Relaxed point defects in LiMoVO6 (Cm)

Each is one defect in a periodic cell, named by the atoms that it adds and removes. Nearby atoms may have rearranged, and its site needn't be the most stable one. Unless it was free, the lattice is the bulk crystal's, which may come from another functional.

One interstitial Cu atom (CuLi6Mo6O36V6, net moment 1 μB), relaxed in r2SCAN with the lattice free:
55
Lattice="-9.3882 0.0119 -0.0375 7.1248 -5.4997 -6.0316 -7.1112 -5.5035 6.0516" pbc="T T T"
Li -2.185 -5.462 -6.012
O 3.775 -5.484 -5.351
O -3.184 -5.474 -4.274
V -0.147 -7.254 -3.946
V 4.563 -5.476 -3.928
V -0.134 -3.638 -3.942
O -5.124 -7.263 -3.428
O -5.128 -3.693 -3.423
O -0.416 -5.459 -3.331
O -1.809 -7.306 -2.639
O -1.845 -3.649 -2.598
O 2.8 -5.477 -2.49
Mo -6.823 -7.302 -2.118
Mo -2.106 -5.462 -2.097
Mo -6.777 -3.601 -2.13
O -3.728 -9.162 -1.794
O -3.801 -5.515 -1.706
O -3.859 -1.72 -1.734
O 0.906 -7.422 -1.593
O 0.909 -3.496 -1.622
O -1.255 -1.603 -0.884
O -1.225 -9.264 -0.668
O -5.95 -7.406 -0.655
O -5.967 -3.437 -0.658
O -1.344 -5.499 -0.57
Cu -0.029 -2.934 -0.009
Li -4.536 -9.37 0.127
Li -4.623 -6.038 0.059
Li -4.579 -1.749 0.149
Li -9.339 -7.971 0.165
O -3.365 -7.478 0.576
O -7.996 -5.46 0.596
O -3.361 -3.415 0.565
O -8.017 -1.642 0.628
O -7.998 -9.288 0.674
Li -9.918 -5.465 1.166
O -10.323 -3.55 1.56
O -5.578 -5.478 1.673
O -5.607 -9.209 1.832
O -10.219 -7.298 1.814
O -5.624 -1.716 1.84
V -2.67 -7.356 2.034
V -7.209 -5.477 2.008
V -2.622 -3.544 1.977
O -2.86 -5.392 2.42
O -7.518 -7.315 2.496
O -7.536 -3.606 2.524
O -8.998 -5.412 3.171
O -4.235 -7.286 3.301
O -4.281 -3.605 3.286
Mo -9.355 -7.28 3.72
Mo -4.469 -5.44 3.803
Mo -9.162 -3.648 3.861
O -6.158 -5.452 4.229
O -13.031 -5.395 5.254
